Relaxed structures: Fm-3m CsF(100) on R-3m KTbS2(10-14)

2 cells of CsF(100) on 1 of KTbS2(10-14), with [011] along [1-210]; the film is strained by +2.7% and −4.0% in the plane and +0.4% along its normal. The learned potential PET-MAD placed the film on the substrate, for up to three pairs of terminations. DFT then relaxed up to 6 Å on each side of the interface, with the rest of the substrate held and the rest of the film rigid, and the same atoms of each slab alone.

The interface (14 Cs, 14 F, 7 K, 14 S and 7 Tb atoms), relaxed in r2SCAN+rVV10:
56
Lattice="4.0382 0 0 0 8.6423 0 0 0 53.76" pbc="T T F"
K 0.005 5.933 7.371
S 2.022 8.427 7.366
Tb 0 1.52 7.746
S 2.021 3.438 7.715
S 0 1.644 10.389
Tb 2.018 3.558 10.463
K 2.021 7.818 10.463
S 4.038 5.407 10.642
S 2.019 3.533 13.237
K 0 1.095 13.415
Tb 0 5.416 13.415
S 2.019 7.299 13.593
S 0 5.42 16.182
K 2.019 2.982 16.36
Tb 2.019 7.303 16.36
S 0 0.543 16.537
S 2.019 7.307 19.126
Tb 0 0.547 19.304
K 0 4.868 19.304
S 2.019 2.43 19.482
S 0.003 0.548 22.077
K 2.022 6.747 22.207
Tb 2.022 2.434 22.252
S 0.004 4.3 22.413
S 2.025 2.472 25.041
K 0.007 0.026 25.21
Tb 0.007 4.412 25.187
S 2.026 6.242 25.247
F 0.01 4.269 27.461
Cs 2.035 2.142 28.32
Cs 2.038 6.486 28.439
F 0.016 0.003 28.464
Cs 0.038 0.015 31.371
F 2.058 2.225 31.405
Cs 0.038 4.322 31.427
F 2.058 6.432 31.462
F 0.038 0.008 34.381
Cs 2.057 2.169 34.381
F 0.038 4.329 34.381
Cs 2.057 6.49 34.381
Cs 0.038 0.008 37.369
F 2.057 2.169 37.369
Cs 0.038 4.329 37.369
F 2.057 6.49 37.369
F 0.038 0.008 40.356
Cs 2.057 2.169 40.356
F 0.038 4.329 40.356
Cs 2.057 6.49 40.356
Cs 0.046 0.016 43.351
F 2.058 2.177 43.419
Cs 0.046 4.338 43.351
F 2.058 6.498 43.419
F 0.035 0.008 46.26
F 0.035 4.329 46.26
Cs 2.056 2.17 46.374
Cs 2.056 6.491 46.374

The strained slab of Fm-3m CsF(100) alone (14 Cs and 14 F atoms), relaxed in r2SCAN+rVV10:
28
Lattice="4.0382 0 0 0 8.6423 0 0 0 32" pbc="T T F"
Cs 2.062 2.213 6.979
Cs 2.062 6.534 6.988
F 0.04 0.055 7.099
F 0.033 4.372 7.1
Cs 0.055 0.021 10.02
F 2.07 2.186 9.957
Cs 0.053 4.335 10.027
F 2.069 6.502 9.959
Cs 2.06 2.159 13.027
F 0.041 4.32 13.027
Cs 2.06 6.48 13.027
F 0.041 8.641 13.027
F 2.06 2.159 16.015
Cs 0.041 4.32 16.015
F 2.06 6.48 16.015
Cs 0.041 8.641 16.015
Cs 2.06 2.159 19.002
F 0.041 4.32 19.002
Cs 2.06 6.48 19.002
F 0.041 8.641 19.002
Cs 0.049 0.007 21.997
Cs 0.049 4.328 21.997
F 2.061 2.167 22.066
F 2.061 6.488 22.066
F 0.038 4.319 24.906
F 0.038 8.641 24.906
Cs 2.059 2.16 25.02
Cs 2.059 6.481 25.02
